Relaxed structures: GaAs0.4375P0.5625/AlP on In0.1875Al0.8125P(001)

Each layer is strained to the substrate's lattice, and an alloy is one quasirandom cell.

Bulk GaAs0.4375P0.5625, strained in its (001) plane (7 As, 16 Ga and 9 P atoms), relaxed in r2SCAN+rVV10:
32
Lattice="7.8376 0 0 0 7.8376 0 0 0 11.0287" pbc="T T T"
Ga 3.929 3.968 0.728
Ga 3.969 7.788 0.688
Ga 7.787 7.836 0.736
Ga 7.83 3.922 0.775
P 1.975 3.935 2.092
P 5.865 3.933 2.093
As 1.974 7.824 2.089
P 5.862 7.823 2.092
Ga 5.83 1.961 3.402
Ga 5.875 5.876 3.448
Ga 2.01 2.002 3.456
Ga 1.961 5.839 3.502
P 3.941 1.966 4.813
As 7.818 1.965 4.814
P 3.939 5.872 4.813
P 7.816 5.871 4.813
Ga 3.961 7.836 6.146
Ga 3.969 3.921 6.154
Ga 7.786 3.967 6.202
Ga 7.793 7.787 6.194
As 1.974 3.934 7.558
P 5.862 3.933 7.558
As 1.973 7.822 7.56
P 5.862 7.822 7.558
Ga 5.875 1.966 8.876
Ga 5.829 5.87 8.923
Ga 1.961 1.959 8.963
Ga 2.01 5.878 9.011
As 7.815 5.87 10.35
As 3.943 1.968 10.352
As 7.812 1.969 10.351
P 3.944 5.87 10.351

A superlattice of the two layers (24 Al, 9 As, 24 Ga and 39 P atoms), relaxed in r2SCAN:
96
Lattice="7.8376 0 0 0 7.8376 0 0 0 32.6913" pbc="T T T"
Ga 7.799 0.001 0.695
Ga 0.002 3.919 0.735
Ga 3.918 3.932 0.718
Ga 3.958 7.824 0.678
P 1.967 3.927 2.084
P 5.872 3.926 2.062
As 1.967 7.83 2.082
P 5.871 7.83 2.06
Ga 5.842 1.96 3.385
Ga 5.876 5.876 3.418
Ga 2.004 2.002 3.453
Ga 1.961 5.837 3.486
P 3.947 1.966 4.796
As 7.817 1.965 4.814
P 3.943 5.871 4.794
P 7.813 5.87 4.797
Ga 3.972 3.921 6.143
Ga 3.964 7.834 6.135
Ga 7.784 3.971 6.196
Ga 7.792 7.782 6.187
As 1.975 3.935 7.554
P 5.862 3.934 7.554
As 1.975 7.821 7.555
P 5.862 7.821 7.553
Ga 5.874 1.966 8.875
Ga 5.83 5.87 8.923
Ga 1.96 1.959 8.964
Ga 2.014 5.878 9.013
As 3.944 1.967 10.357
As 7.809 1.969 10.357
P 3.948 5.87 10.356
As 7.815 5.871 10.355
Ga 3.974 7.786 11.727
Ga 7.825 3.923 11.814
Ga 3.934 3.97 11.765
Ga 7.781 7.836 11.777
P 1.976 3.937 13.124
P 5.862 3.934 13.145
As 1.975 7.824 13.122
P 5.86 7.822 13.146
Ga 2.015 2.004 14.486
Ga 5.824 1.962 14.461
Ga 1.961 5.837 14.538
Ga 5.874 5.875 14.515
P 3.926 1.968 15.875
As 7.832 1.967 15.855
P 3.924 5.87 15.878
P 7.831 5.87 15.873
Al 3.927 3.922 17.228
Al 0.001 7.799 17.242
Al 3.917 7.835 17.212
Al 7.829 3.956 17.258
P 1.967 3.925 18.58
P 5.87 3.925 18.596
P 1.967 7.831 18.576
P 5.87 7.831 18.576
Al 1.959 1.959 19.922
Al 5.877 1.956 19.926
Al 1.967 5.879 19.934
Al 5.87 5.882 19.939
P 0.001 1.958 21.272
P 3.917 1.958 21.274
P 0.001 5.88 21.275
P 3.917 5.88 21.29
Al 0 0.001 22.624
Al 3.917 0.003 22.629
Al 0 3.918 22.622
Al 3.918 3.916 22.627
P 1.958 0.001 23.973
P 5.879 0.001 23.973
P 1.958 3.918 23.973
P 5.879 3.918 23.973
Al 1.958 1.959 25.321
Al 5.878 1.959 25.322
Al 1.959 5.879 25.32
Al 5.878 5.879 25.321
P 0.001 1.958 26.667
P 3.917 1.958 26.669
P 0.001 5.88 26.669
P 3.917 5.88 26.668
Al 0 0.002 28.019
Al 3.919 0 28.021
Al 0.003 3.917 28.012
Al 3.915 3.919 28.014
P 5.88 3.917 29.35
P 1.958 0.002 29.369
P 5.88 0.002 29.37
P 1.958 3.917 29.366
Al 1.96 1.96 30.72
Al 5.878 1.97 30.71
Al 1.953 5.877 30.71
Al 5.885 5.867 30.7
P 3.924 5.868 32.034
P 3.924 1.969 32.055
P 7.833 1.97 32.057
P 7.833 5.869 32.056
